Relaxed structures: Fm-3m LiBr(110) on I-42d CuInS2(110)

2 cells of LiBr(110) on 1 of CuInS2(110), with [1-12] along [1-11]; the film is strained by +2.0% and +1.0% in the plane and −0.7% along its normal. The learned potential PET-MAD placed the film on the substrate, for up to three pairs of terminations. DFT then relaxed up to 6 Å on each side of the interface, with the rest of the substrate held and the rest of the film rigid, and the same atoms of each slab alone.

The interface (20 Br, 12 Cu, 12 In, 20 Li and 24 S atoms), relaxed in r2SCAN+rVV10:
88
Lattice="6.7768 0 0 -2.3177 6.3681 0 0 0 56" pbc="T T F"
S 1.046 3.769 7.616
S 5.702 0.843 7.74
In 1.35 5.997 8.348
Cu -0.854 2.984 8.416
Cu 2.058 3.312 9.598
S 4.342 3.916 9.685
In 0.067 0.03 9.765
S 2.329 0.976 9.905
S 1.138 4.064 11.591
In 5.593 3.179 11.7
Cu 1.089 6.367 11.7
S 5.591 0.704 11.825
S 2.187 0.704 13.537
Cu 0 0 13.649
In 2.23 3.184 13.649
S 4.546 4.072 13.762
S 5.705 0.888 15.48
In 3.388 0 15.593
Cu -1.159 3.184 15.593
S 1.028 3.888 15.706
S 4.416 3.888 17.424
In 0 0 17.536
Cu 2.23 3.184 17.536
S 2.316 0.888 17.649
S 1.157 4.072 19.367
Cu 3.388 0 19.48
In -1.159 3.184 19.48
S 5.575 0.704 19.593
S 2.187 0.704 21.311
Cu 0 0 21.423
In 2.23 3.184 21.423
S 4.546 4.072 21.536
S 5.705 0.888 23.254
In 3.388 0 23.367
Cu -1.159 3.184 23.367
S 1.028 3.888 23.48
S 4.416 3.884 25.2
Cu 2.233 3.181 25.3
In -2.305 6.366 25.304
S 2.324 0.893 25.428
S 1.108 4.135 27.07
Cu 3.345 0.052 27.329
In 5.608 3.168 27.265
S 5.572 0.692 27.35
Cu -2.023 6.273 28.828
In 2.231 3.115 28.978
S 2.345 0.717 29.247
S 4.53 4.049 29.311
Br 6.077 0.879 31.31
Br 1.339 4.168 31.265
Li -0.713 5.927 31.32
Li 4.22 2.485 31.399
Li 0.429 2.466 33.121
Br 2.74 1.033 33.157
Br 4.941 4.188 33.173
Li 2.717 5.766 33.152
Br 1.556 4.194 35.041
Br 6.118 1.001 35.088
Li 3.831 2.616 35.094
Li -0.688 5.783 35.091
Br 2.724 1.009 36.975
Li 0.451 2.601 36.975
Br 4.954 4.193 36.975
Li 2.68 5.785 36.975
Br 6.113 1.009 38.887
Li 3.839 2.601 38.887
Br 1.565 4.193 38.887
Li -0.708 5.785 38.887
Br 2.724 1.009 40.798
Li 0.451 2.601 40.798
Br 4.954 4.193 40.798
Li 2.68 5.785 40.798
Br 6.113 1.009 42.709
Li 3.839 2.601 42.709
Br 1.565 4.193 42.709
Li -0.708 5.785 42.709
Li 0.45 2.612 44.513
Li 2.68 5.796 44.513
Br 2.726 1.005 44.596
Br 4.956 4.189 44.596
Br 6.123 1.013 46.483
Br 1.576 4.197 46.483
Li 3.851 2.615 46.707
Li -0.696 5.799 46.707
Li 0.447 2.616 48.079
Li 2.677 5.8 48.079
Br 2.729 1.023 48.444
Br 4.959 4.207 48.444

The strained slab of Fm-3m LiBr(110) alone (20 Br and 20 Li atoms), relaxed in r2SCAN+rVV10:
40
Lattice="6.7768 0 0 -2.3177 6.3681 0 0 0 30.24" pbc="T T F"
Br 6.16 1.025 6.527
Br 1.531 4.274 6.513
Li 4.106 2.446 6.92
Li -0.609 5.754 6.898
Li 0.525 2.669 8.252
Li 2.707 5.771 8.278
Br 2.736 1.048 8.49
Br 4.956 4.212 8.488
Br 6.114 1.01 10.372
Li 3.849 2.618 10.447
Br 1.567 4.202 10.366
Li -0.718 5.817 10.459
Br 2.727 1.017 12.258
Li 0.454 2.609 12.258
Br 4.957 4.201 12.258
Li 2.683 5.793 12.258
Br 6.116 1.017 14.17
Li 3.842 2.609 14.17
Br 1.568 4.201 14.17
Li -0.705 5.793 14.17
Br 2.727 1.017 16.081
Li 0.454 2.609 16.081
Br 4.957 4.201 16.081
Li 2.683 5.793 16.081
Br 6.116 1.017 17.992
Li 3.842 2.609 17.992
Br 1.568 4.201 17.992
Li -0.705 5.793 17.992
Li 0.453 2.62 19.796
Li 2.682 5.804 19.796
Br 2.729 1.013 19.879
Br 4.959 4.197 19.879
Br 6.126 1.021 21.766
Br 1.578 4.205 21.766
Li 3.854 2.623 21.99
Li -0.693 5.807 21.99
Li 0.45 2.624 23.362
Li 2.68 5.808 23.362
Br 2.732 1.031 23.727
Br 4.961 4.215 23.727
